Relaxed point defects in V2GaN (P63/mmc)

Each is one defect in a periodic cell, named by the atoms that it adds and removes. Nearby atoms may have rearranged, and its site needn't be the most stable one. Unless it was free, the lattice is the bulk crystal's, which may come from another functional.

One Ga vacancy (Ga23N24V48), relaxed in r2SCAN:
95
Lattice="0 -9.9325 0 8.6556 4.9662 0 0 0 13.0237" pbc="T T T"
N 1.443 -7.447 0.007
N 7.213 -2.481 0.007
N 0 -0.007 0.011
V 0 -8.271 1.125
V 2.887 -8.268 1.134
V 1.447 -5.783 1.125
V 4.332 -5.785 1.126
V 7.212 -5.793 1.131
V 0 -3.309 1.115
V 2.887 -3.303 1.121
V 5.768 -3.302 1.134
V 1.443 -0.827 1.131
V 4.323 -0.818 1.126
V 7.209 -0.817 1.125
V 5.769 1.663 1.121
Ga 0 -6.628 3.256
Ga 2.886 -6.63 3.256
Ga 4.323 -4.155 3.256
Ga 7.214 -4.152 3.256
Ga 1.44 -4.144 3.256
Ga 0 -1.673 3.256
Ga 2.888 -1.673 3.256
Ga 5.77 -1.664 3.256
Ga 1.442 0.814 3.256
Ga 4.333 0.811 3.256
Ga 7.215 0.823 3.256
Ga 5.768 3.293 3.256
V 0 -8.271 5.387
V 2.887 -8.268 5.378
V 1.447 -5.783 5.387
V 4.332 -5.785 5.386
V 7.212 -5.793 5.381
V 0 -3.309 5.397
V 2.887 -3.303 5.39
V 5.768 -3.302 5.378
V 1.443 -0.827 5.381
V 4.323 -0.818 5.386
V 7.209 -0.817 5.387
V 5.769 1.663 5.39
N 1.443 -7.447 6.505
N 4.325 -7.449 6.527
N 0 -4.971 6.526
N 2.887 -4.968 6.528
N 5.775 -4.966 6.522
N 1.44 -2.486 6.525
N 4.331 -2.483 6.527
N 7.213 -2.481 6.505
N 0 -0.007 6.501
N 2.88 0 6.522
N 5.769 -0.002 6.528
N 7.215 2.48 6.525
V 0 -6.611 7.601
V 7.207 -4.145 7.6
V 0 -1.643 7.647
V 1.449 0.821 7.6
V 2.865 -6.636 7.652
V 1.443 -4.136 7.651
V 4.325 -4.15 7.66
V 2.893 -1.667 7.657
V 5.791 -1.67 7.652
V 4.331 0.816 7.66
V 7.212 0.831 7.651
V 5.763 3.299 7.657
Ga 2.735 -8.28 9.768
Ga 1.368 -5.895 9.768
Ga 4.314 -5.801 9.768
Ga 7.279 -5.669 9.768
Ga 0 -3.286 9.768
Ga 2.885 -3.306 9.768
Ga 5.921 -3.314 9.768
Ga 7.288 -0.929 9.768
Ga 4.342 -0.834 9.768
Ga 1.377 -0.702 9.768
Ga 5.77 1.66 9.768
V 0 -6.611 11.935
V 2.865 -6.636 11.884
V 1.443 -4.136 11.885
V 4.325 -4.15 11.876
V 7.207 -4.145 11.935
V 2.893 -1.667 11.879
V 5.791 -1.67 11.884
V 0 -1.643 11.889
V 1.449 0.821 11.935
V 4.331 0.816 11.876
V 7.212 0.831 11.885
V 5.763 3.299 11.879
N 4.325 -7.449 13.008
N 0 -4.971 13.009
N 2.887 -4.968 13.008
N 5.775 -4.966 13.013
N 1.44 -2.486 13.01
N 4.331 -2.483 13.008
N 2.88 0 13.013
N 5.769 -0.002 13.008
N 7.215 2.48 13.01
